Relaxed structures from a DFT study of HN(CH3)2 adsorbed on Si/Ti-terminated C54-TiSi2(131) (axes a < b < c)

They can include metastable forms and reference structures, such as a clean host or a free molecule. Learned potentials proposed many of the starting structures, and made any amorphous part.

A slab (C2H7NSi48Ti24), relaxed in rev-vdW-DF2 with the first 36 atoms held:
82
Lattice="11.2998 0 0 -0.3276 9.7828 0 0 0 25" pbc="T T F"
Ti 2.534 0.134 6.02
Si -0.004 1.211 6
Si 8.731 2.317 6.04
Ti 6.192 3.394 6.02
Si 3.653 4.472 6
Si 1.088 5.578 6.04
Ti 9.849 6.655 6.02
Si 7.311 7.733 6
Si 4.746 8.839 6.04
Si 6.667 0.95 6.575
Si 4.103 2.057 6.615
Ti 1.564 3.134 6.596
Si 10.325 4.211 6.575
Si 7.76 5.317 6.615
Ti 5.221 6.395 6.596
Si 2.682 7.472 6.575
Si 0.117 8.578 6.615
Ti 8.879 9.656 6.596
Si 4.083 0.167 8.302
Si 1.518 1.274 8.342
Ti 10.279 2.351 8.322
Si 7.74 3.428 8.302
Si 5.175 4.535 8.342
Ti 2.636 5.612 8.322
Si 0.098 6.689 8.302
Si 8.832 7.796 8.342
Ti 6.294 8.873 8.322
Si 8.189 1.013 8.918
Ti 5.651 2.09 8.898
Si 3.112 3.168 8.878
Si 0.547 4.274 8.918
Ti 9.308 5.351 8.898
Si 6.769 6.428 8.878
Si 4.204 7.535 8.918
Ti 1.666 8.612 8.898
Si 10.427 9.69 8.878
Si 0.515 2.391 10.627
Si 4.173 5.654 10.624
Si 7.831 8.91 10.619
Si 5.602 0.262 10.682
Ti 3.045 1.331 10.684
Si 9.259 3.519 10.683
Ti 6.707 4.591 10.67
Si 1.62 6.781 10.682
Ti 10.36 7.849 10.685
Ti 9.735 1.037 11.199
Si 7.226 2.155 11.202
Ti 2.088 4.303 11.204
Si 10.888 5.404 11.178
Ti 5.747 7.569 11.215
Si 3.247 8.67 11.179
Si 0.952 0 11.277
Si 4.614 3.267 11.291
Si 8.265 6.519 11.283
Ti 7.138 0.271 12.882
Si 4.685 1.29 12.896
Ti 10.786 3.542 12.892
Si 8.332 4.531 12.908
Si 5.634 5.721 12.94
Ti 3.151 6.811 12.896
Si 0.699 7.804 12.912
Si 1.975 2.471 12.975
Si 9.283 8.992 12.968
Ti 2.557 0.003 13.436
Ti 9.869 6.518 13.434
Si -0.032 1.044 13.484
Si 8.777 2.066 13.509
Ti 6.199 3.273 13.549
Si 3.592 4.314 13.478
Si 1.101 5.372 13.52
Si 7.289 7.566 13.499
Si 4.761 8.641 13.53
N 6.378 3.385 15.779
H 7.381 3.172 15.875
H 5.911 1.33 16.024
H 6.747 5.463 15.964
H 4.548 2.457 16.275
H 5.065 4.964 16.269
C 5.621 2.3 16.449
C 6.118 4.692 16.426
H 5.817 2.299 17.536
H 6.321 4.64 17.51

A slab (C2H7NSi48Ti24), relaxed in rev-vdW-DF2 with the first 36 atoms held:
82
Lattice="11.2998 0 0 -0.3276 9.7828 0 0 0 25" pbc="T T F"
Ti 2.534 0.134 6.02
Si -0.004 1.211 6
Si 8.731 2.317 6.04
Ti 6.192 3.394 6.02
Si 3.653 4.472 6
Si 1.088 5.578 6.04
Ti 9.849 6.655 6.02
Si 7.311 7.733 6
Si 4.746 8.839 6.04
Si 6.667 0.95 6.575
Si 4.103 2.057 6.615
Ti 1.564 3.134 6.596
Si 10.325 4.211 6.575
Si 7.76 5.317 6.615
Ti 5.221 6.395 6.596
Si 2.682 7.472 6.575
Si 0.117 8.578 6.615
Ti 8.879 9.656 6.596
Si 4.083 0.167 8.302
Si 1.518 1.274 8.342
Ti 10.279 2.351 8.322
Si 7.74 3.428 8.302
Si 5.175 4.535 8.342
Ti 2.636 5.612 8.322
Si 0.098 6.689 8.302
Si 8.832 7.796 8.342
Ti 6.294 8.873 8.322
Si 8.189 1.013 8.918
Ti 5.651 2.09 8.898
Si 3.112 3.168 8.878
Si 0.547 4.274 8.918
Ti 9.308 5.351 8.898
Si 6.769 6.428 8.878
Si 4.204 7.535 8.918
Ti 1.666 8.612 8.898
Si 10.427 9.69 8.878
Si 0.516 2.393 10.626
Si 4.172 5.65 10.62
Si 7.828 8.912 10.626
Si 5.6 0.257 10.679
Ti 3.048 1.331 10.671
Si 9.263 3.521 10.682
Ti 6.702 4.589 10.685
Si 1.616 6.783 10.684
Ti 10.36 7.854 10.687
Ti 9.728 1.041 11.2
Si 7.231 2.144 11.175
Ti 2.088 4.306 11.221
Si 10.888 5.41 11.179
Ti 5.748 7.56 11.202
Si 3.242 8.673 11.197
Si 0.96 0.005 11.295
Si 4.603 3.263 11.281
Si 8.265 6.524 11.279
Ti 7.126 0.28 12.888
Si 4.679 1.271 12.88
Ti 10.792 3.553 12.898
Si 8.339 4.546 12.913
Ti 3.152 6.793 12.883
Si 0.7 7.817 12.906
Si 1.981 2.458 12.961
Si 5.626 5.731 12.968
Si 9.286 8.993 12.975
Ti 6.212 3.258 13.431
Ti 9.87 6.527 13.435
Si 11.213 1.063 13.472
Si 8.74 2.111 13.515
Si 3.633 4.304 13.507
Si 1.102 5.384 13.53
Si 7.279 7.569 13.489
Si 4.777 8.6 13.51
Ti 2.556 0.008 13.55
N 2.46 0.234 15.778
H 1.621 0.826 15.851
H 3.7 1.937 15.959
H 0.949 8.277 16.031
H 4.509 0.373 16.265
H 2.695 8.054 16.323
C 3.586 0.948 16.422
C 1.846 8.736 16.468
H 3.409 1.061 17.506
H 1.69 8.899 17.549

A slab (C2H7NSi48Ti24), relaxed in rev-vdW-DF2 with the first 36 atoms held:
82
Lattice="11.2998 0 0 -0.3276 9.7828 0 0 0 25" pbc="T T F"
Ti 2.534 0.134 6.02
Si -0.004 1.211 6
Si 8.731 2.317 6.04
Ti 6.192 3.394 6.02
Si 3.653 4.472 6
Si 1.088 5.578 6.04
Ti 9.849 6.655 6.02
Si 7.311 7.733 6
Si 4.746 8.839 6.04
Si 6.667 0.95 6.575
Si 4.103 2.057 6.615
Ti 1.564 3.134 6.596
Si 10.325 4.211 6.575
Si 7.76 5.317 6.615
Ti 5.221 6.395 6.596
Si 2.682 7.472 6.575
Si 0.117 8.578 6.615
Ti 8.879 9.656 6.596
Si 4.083 0.167 8.302
Si 1.518 1.274 8.342
Ti 10.279 2.351 8.322
Si 7.74 3.428 8.302
Si 5.175 4.535 8.342
Ti 2.636 5.612 8.322
Si 0.098 6.689 8.302
Si 8.832 7.796 8.342
Ti 6.294 8.873 8.322
Si 8.189 1.013 8.918
Ti 5.651 2.09 8.898
Si 3.112 3.168 8.878
Si 0.547 4.274 8.918
Ti 9.308 5.351 8.898
Si 6.769 6.428 8.878
Si 4.204 7.535 8.918
Ti 1.666 8.612 8.898
Si 10.427 9.69 8.878
Si 0.514 2.389 10.62
Si 4.17 5.651 10.626
Si 7.83 8.915 10.626
Si 5.605 0.26 10.682
Ti 3.044 1.328 10.685
Si 9.258 3.522 10.684
Ti 6.702 4.593 10.686
Si 1.614 6.779 10.68
Ti 10.363 7.853 10.671
Ti 9.73 1.045 11.221
Si 7.23 2.148 11.179
Ti 2.091 4.299 11.202
Si 10.884 5.412 11.197
Ti 5.743 7.563 11.2
Si 3.246 8.666 11.175
Si 0.946 0.002 11.281
Si 4.607 3.263 11.279
Si 8.274 6.527 11.294
Ti 7.135 0.291 12.898
Si 4.682 1.285 12.913
Ti 10.793 3.532 12.884
Si 8.342 4.555 12.903
Ti 3.141 6.802 12.888
Si 0.693 7.793 12.88
Si 1.969 2.47 12.968
Si 5.628 5.731 12.975
Si 9.295 8.981 12.958
Ti 6.213 3.265 13.434
Ti 2.227 9.78 13.431
Si -0.025 1.043 13.508
Si 8.744 2.123 13.531
Si 3.621 4.309 13.49
Si 1.118 5.339 13.509
Si 7.229 7.583 13.47
Si 4.755 8.633 13.515
Ti 9.868 6.532 13.55
N 9.775 6.797 15.775
H 9.02 7.493 15.835
H 8.369 5.234 16.019
H -0.081 8.328 15.97
H 10.066 4.778 16.33
H 0.521 6.675 16.287
C 10.976 7.362 16.432
C 9.315 5.568 16.465
H 9.171 5.754 17.543
H 10.802 7.499 17.514

A slab (C2H7NSi48Ti24), relaxed in rev-vdW-DF2 with the first 36 atoms held:
82
Lattice="11.2998 0 0 -0.3276 9.7828 0 0 0 25" pbc="T T F"
Ti 2.534 0.134 6.02
Si -0.004 1.211 6
Si 8.731 2.317 6.04
Ti 6.192 3.394 6.02
Si 3.653 4.472 6
Si 1.088 5.578 6.04
Ti 9.849 6.655 6.02
Si 7.311 7.733 6
Si 4.746 8.839 6.04
Si 6.667 0.95 6.575
Si 4.103 2.057 6.615
Ti 1.564 3.134 6.596
Si 10.325 4.211 6.575
Si 7.76 5.317 6.615
Ti 5.221 6.395 6.596
Si 2.682 7.472 6.575
Si 0.117 8.578 6.615
Ti 8.879 9.656 6.596
Si 4.083 0.167 8.302
Si 1.518 1.274 8.342
Ti 10.279 2.351 8.322
Si 7.74 3.428 8.302
Si 5.175 4.535 8.342
Ti 2.636 5.612 8.322
Si 0.098 6.689 8.302
Si 8.832 7.796 8.342
Ti 6.294 8.873 8.322
Si 8.189 1.013 8.918
Ti 5.651 2.09 8.898
Si 3.112 3.168 8.878
Si 0.547 4.274 8.918
Ti 9.308 5.351 8.898
Si 6.769 6.428 8.878
Si 4.204 7.535 8.918
Ti 1.666 8.612 8.898
Si 10.427 9.69 8.878
Si 0.513 2.39 10.626
Si 4.173 5.654 10.626
Si 7.829 8.91 10.619
Si 5.601 0.261 10.684
Ti 3.045 1.333 10.686
Si 9.257 3.518 10.679
Ti 6.705 4.592 10.67
Si 1.62 6.781 10.682
Ti 10.359 7.849 10.684
Ti 9.733 1.038 11.202
Si 7.227 2.151 11.196
Ti 2.086 4.302 11.2
Si 10.888 5.405 11.175
Ti 5.745 7.566 11.222
Si 3.245 8.671 11.179
Si 0.95 0.002 11.279
Si 4.618 3.266 11.295
Si 8.261 6.524 11.281
Ti 7.137 0.271 12.883
Si 4.685 1.295 12.906
Ti 10.784 3.541 12.888
Si 8.336 4.532 12.88
Ti 3.15 6.814 12.898
Si 0.697 7.807 12.913
Si 1.971 2.471 12.974
Si 5.638 5.717 12.961
Si 9.283 8.991 12.967
Ti 2.555 0.005 13.435
Ti 9.869 6.518 13.431
Si -0.036 1.047 13.489
Si 8.763 2.078 13.511
Si 3.57 4.324 13.472
Si 1.097 5.373 13.515
Si 7.291 7.565 13.508
Si 4.758 8.646 13.53
Ti 6.214 3.268 13.55
N 6.11 3.484 15.778
H 5.259 4.059 15.852
H 4.966 1.719 16.032
H 7.316 5.212 15.957
H 6.715 1.535 16.324
H 8.156 3.665 16.266
C 7.221 4.222 16.421
C 5.851 2.199 16.469
H 5.691 2.359 17.55
H 7.043 4.333 17.505
